Relaxed crystal structures

H6Si2O (Imm2), relaxed in PBE:
{"group": "Imm2", "cell": {"a": 8.097, "b": 9.041, "c": 4.903}, "sites": [["O", "2a", 0, 0, 0.602], ["Si", "4c", 0.1924, 0, 0.4904], ["H", "4c", 0.3035, 0, 0.7327], ["H", "8e", 0.2244, 0.1346, 0.3215]]}

H6Si5O7 (C2), relaxed in PBE:
{"group": "C2", "cell": {"a": 13.219, "b": 6.54, "c": 8.147, "beta": 113.43}, "sites": [["Si", "4c", 0.8219, 0.1571, 0.2636], ["Si", "4c", 0.8717, 0.3575, 0.9532], ["Si", "2b", 0, 0.8359, 0.5], ["H", "4c", 0.8144, 0.2745, 0.4133], ["H", "4c", 0.8382, 0.1755, 0.8356], ["H", "4c", 0.064, 0.7095, 0.4233], ["O", "4c", 0.9155, -0.0219, 0.3371], ["O", "2a", 0, 0.4147, 0], ["O", "4c", 0.856, 0.3157, 0.1397], ["O", "4c", 0.7019, 0.0556, 0.147]]}

H2Si3O5 (I-4), relaxed in PBE:
{"group": "I-4", "cell": {"a": 7.963, "c": 15.953}, "sites": [["Si", "2a", 0, 0, 0], ["Si", "2d", 0, 0.5, 0.75], ["Si", "8g", 0.1606, -0.0992, 0.1626], ["O", "8g", 0.1421, -0.0868, 0.0601], ["O", "4e", 0, 0, 0.2049], ["O", "8g", 0.3345, -0.0072, 0.1906], ["H", "8g", 0.1616, -0.2766, 0.1895]]}

H6Si5O7 (C2), relaxed in PBE:
{"group": "C2", "cell": {"a": 12.613, "b": 7.998, "c": 7.82, "beta": 110.62}, "sites": [["Si", "4c", 0.8092, 0.163, 0.2393], ["Si", "4c", 0.8871, 0.4532, 0.0412], ["Si", "2b", 0, -0.0673, 0.5], ["H", "4c", 0.7864, 0.2621, 0.3824], ["H", "4c", 0.9173, 0.5697, 0.1983], ["H", "4c", 0.0751, 0.8292, 0.4325], ["O", "4c", 0.9233, 0.0501, 0.3289], ["O", "2a", 0, 0.3971, 0], ["O", "4c", 0.827, 0.2858, 0.0847], ["O", "4c", 0.7002, 0.0426, 0.1419]]}
